Relaxed structures: Cu2CrSe4

In Cu2CrSe4, one Cr atom in 4 was replaced by V or Ga. All runs used one cell of 28 atoms, in which the atoms and the lattice relaxed.

V substituting for Cr in Cu2CrSe4 (P-42m), 1 in 4, relaxed in r2SCAN+rVV10 (VASP):
{"group": "I-42m", "cell": {"a": 10.799, "c": 10.764}, "sites": [["Cr", "2b", 0, 0, 0.5], ["Cr", "4c", 0, 0.5, 0], ["Cu", "8f", 0, 0.2526, 0], ["Cu", "8g", 0, 0.2497, 0.5], ["Se", "8i", 0.1159, 0.1159, 0.63], ["Se", "8i", 0.1205, 0.1205, 0.1299], ["Se", "16j", 0.116, 0.3835, 0.3704], ["V", "2a", 0, 0, 0]]}

V substituting for Cr in Cu2CrSe4 (P-42m), 1 in 4, relaxed in rev-vdW-DF2 (VASP):
{"group": "I-42m", "cell": {"a": 10.824, "c": 10.726}, "sites": [["Cr", "2b", 0, 0, 0.5], ["Cr", "4c", 0, 0.5, 0], ["Cu", "8f", 0, 0.2522, 0], ["Cu", "8g", 0, 0.2497, 0.5], ["Se", "8i", 0.1155, 0.1155, 0.633], ["Se", "8i", 0.1203, 0.1203, 0.1328], ["Se", "16j", 0.1157, 0.3838, 0.3676], ["V", "2a", 0, 0, 0]]}

Ga substituting for Cr in Cu2CrSe4 (P-42m), 1 in 4, relaxed in r2SCAN+rVV10 (VASP):
{"group": "I-42m", "cell": {"a": 10.849, "c": 10.58}, "sites": [["Cr", "2b", 0, 0, 0.5], ["Cr", "4c", 0, 0.5, 0], ["Cu", "8f", 0, 0.2519, 0], ["Cu", "8g", 0, 0.2491, 0.5], ["Ga", "2a", 0, 0, 0], ["Se", "8i", 0.1145, 0.1145, 0.6334], ["Se", "8i", 0.1285, 0.1285, 0.1343], ["Se", "16j", 0.1163, 0.3829, 0.8702]]}

Ga substituting for Cr in Cu2CrSe4 (P-42m), 1 in 4, relaxed in rev-vdW-DF2 (VASP):
{"group": "I-42m", "cell": {"a": 10.85, "c": 10.579}, "sites": [["Cr", "2b", 0, 0, 0.5], ["Cr", "4c", 0, 0.5, 0], ["Cu", "8f", 0, 0.2511, 0], ["Cu", "8g", 0, 0.249, 0.5], ["Ga", "2a", 0, 0, 0], ["Se", "8i", 0.1136, 0.1136, 0.6369], ["Se", "8i", 0.1289, 0.1289, 0.1385], ["Se", "16j", 0.116, 0.3831, 0.8673]]}
